Relaxed structures: P-3m1 CaMg2N2(0001) on P-3m1 CaZn2P2(0001)

4 cells of CaMg2N2(0001) on 3 of CaZn2P2(0001), with [2-1-10] along [1-100]; the film is strained by −1.6% and −1.6% in the plane and +1.2% along its normal. The learned potential PET-MAD placed the film on the substrate, for up to three pairs of terminations. DFT then relaxed up to 6 Å on each side of the interface, with the rest of the substrate held and the rest of the film rigid, and the same atoms of each slab alone.

The interface (24 Ca, 24 Mg, 24 N, 24 P and 24 Zn atoms), relaxed in r2SCAN+rVV10:
120
Lattice="0 6.9347 0 -6.0056 -3.4673 0 0 0 57.6" pbc="T T F"
Zn -4.005 -2.311 6.816
Zn -2.003 1.157 6.816
Zn -0.001 4.624 6.816
P -2.005 -1.156 7.172
P -4.006 2.311 7.172
P -0.003 2.312 7.172
Ca -4.005 0 9.085
Ca -0.001 0 9.085
Ca -2.003 3.467 9.085
P -4.004 -2.312 10.855
P -2.002 1.155 10.855
P 0 4.622 10.855
Zn -2.002 -1.156 11.552
Zn -4.004 2.312 11.552
Zn 0 2.312 11.552
Zn -4.004 -2.312 13.359
Zn -2.002 1.156 13.359
Zn 0 4.623 13.359
P -2.002 -1.156 14.064
P -4.004 2.312 14.064
P 0 2.312 14.064
Ca -4.004 0 15.851
Ca 0 0 15.851
Ca -2.002 3.467 15.851
P -4.004 -2.312 17.637
P -2.002 1.156 17.637
P 0 4.623 17.637
Zn -2.002 -1.156 18.342
Zn -4.004 2.312 18.342
Zn 0 2.312 18.342
Zn -4.004 -2.312 20.15
Zn -2.002 1.156 20.15
Zn 0 4.623 20.15
P -2.002 -1.156 20.854
P -4.004 2.312 20.854
P 0 2.312 20.854
Ca -4.004 0 22.641
Ca 0 0 22.641
Ca -2.002 3.467 22.641
P -4.004 -2.312 24.427
P -2.002 1.156 24.427
P 0 4.623 24.427
Zn -2.002 -1.156 25.132
Zn -4.004 2.312 25.132
Zn 0 2.312 25.132
Zn -4.004 -2.312 26.94
Zn -2.002 1.156 26.94
Zn 0 4.623 26.94
P -2.002 -1.156 27.64
P 0 2.311 27.616
P -4.004 2.311 27.657
Ca -4.048 -0.042 29.418
Ca -0.015 0.058 29.418
Ca -1.944 3.45 29.418
P -4.024 -2.289 31.28
P -1.974 1.16 31.278
P -0.011 4.593 31.281
Zn -4.004 2.311 31.473
Zn -2.002 5.778 31.584
Zn -0.003 2.307 32.275
Mg -3.904 -1.209 34.12
Mg -1.095 0.501 34.12
Mg -1.022 4.148 34.12
Mg -4.01 2.3 34.254
N -0.005 2.303 34.319
N -3.033 0.547 34.921
N -2.979 4.023 34.921
N -0.011 5.801 34.922
Ca -4.998 0.584 36.414
Ca -2.03 2.304 36.415
Ca -5.002 4.015 36.414
Ca -2.008 5.769 36.427
N -4.022 -1.166 38.037
N -1 0.578 38.037
N -4.01 2.301 38.017
N -1.001 4.024 38.037
Mg -3.008 0.567 38.6
Mg -0.006 2.301 38.621
Mg -3.009 4.036 38.6
Mg -0.007 5.768 38.6
Mg -4.01 -1.166 40.324
Mg -1.007 0.568 40.324
Mg -4.01 2.301 40.324
Mg -1.007 4.035 40.324
N -3.009 0.568 40.893
N -0.006 2.301 40.893
N -3.009 4.035 40.893
N -0.006 5.769 40.893
Ca -5.01 0.568 42.523
Ca -2.007 2.301 42.523
Ca -5.01 4.035 42.523
Ca -2.007 5.769 42.523
N -4.01 -1.166 44.155
N -1.007 0.568 44.155
N -4.01 2.302 44.155
N -1.007 4.035 44.155
Mg -3.008 0.568 44.722
Mg -0.006 2.302 44.722
Mg -3.008 4.036 44.722
Mg -0.006 5.769 44.722
Mg -4.009 -1.167 46.436
Mg -1.006 0.567 46.436
Mg -4.009 2.3 46.436
Mg -1.006 4.034 46.436
N -3.008 0.567 46.988
N -0.005 2.3 46.988
N -3.008 4.034 46.988
N -0.005 5.768 46.988
Ca -5.002 0.571 48.629
Ca -1.999 2.304 48.629
Ca -5.002 4.038 48.629
Ca -1.999 5.772 48.629
N -4.006 -1.166 50.239
N -1.003 0.568 50.239
N -4.006 2.302 50.239
N -1.003 4.035 50.239
Mg -3.005 0.569 50.846
Mg -0.002 2.302 50.846
Mg -3.005 4.036 50.846
Mg -0.002 5.77 50.846

The strained slab of P-3m1 CaMg2N2(0001) alone (12 Ca, 24 Mg and 24 N atoms), relaxed in r2SCAN+rVV10:
60
Lattice="0 6.9347 0 -6.0056 -3.4673 0 0 0 30.24" pbc="T T F"
Mg -4.01 -1.166 6.797
Mg -1.008 0.568 6.797
Mg -4.01 2.301 6.797
Mg -1.008 4.035 6.797
N -3.009 0.568 7.414
N -0.007 2.301 7.414
N -3.01 4.035 7.414
N -0.007 5.769 7.414
Ca -5.012 0.569 9.01
Ca -2.008 2.302 9.01
Ca -5.011 4.036 9.01
Ca -2.008 5.77 9.01
N -4.009 -1.165 10.633
N -1.007 0.568 10.633
N -4.01 2.302 10.633
N -1.007 4.036 10.633
Mg -3.009 0.569 11.202
Mg -0.006 2.302 11.202
Mg -3.008 4.036 11.202
Mg -0.006 5.77 11.202
Mg -4.009 -1.165 12.919
Mg -1.006 0.569 12.919
Mg -4.009 2.302 12.919
Mg -1.006 4.036 12.919
N -3.008 0.569 13.488
N -0.006 2.303 13.488
N -3.008 4.036 13.488
N -0.006 5.77 13.488
Ca -5.01 0.569 15.118
Ca -2.007 2.303 15.118
Ca -5.01 4.036 15.118
Ca -2.007 5.77 15.118
N -4.009 -1.165 16.75
N -1.006 0.569 16.75
N -4.009 2.303 16.75
N -1.006 4.037 16.75
Mg -3.008 0.569 17.318
Mg -0.005 2.303 17.318
Mg -3.008 4.037 17.318
Mg -0.005 5.77 17.318
Mg -4.008 -1.166 19.031
Mg -1.005 0.568 19.031
Mg -4.008 2.302 19.031
Mg -1.005 4.035 19.031
N -3.007 0.568 19.583
N -0.004 2.301 19.583
N -3.007 4.035 19.583
N -0.004 5.769 19.583
Ca -5.001 0.572 21.224
Ca -1.998 2.306 21.224
Ca -5.001 4.039 21.224
Ca -1.998 5.773 21.224
N -4.005 -1.165 22.834
N -1.002 0.569 22.834
N -4.005 2.303 22.834
N -1.002 4.036 22.834
Mg -3.005 0.57 23.441
Mg -0.002 2.304 23.441
Mg -3.005 4.037 23.441
Mg -0.002 5.771 23.441
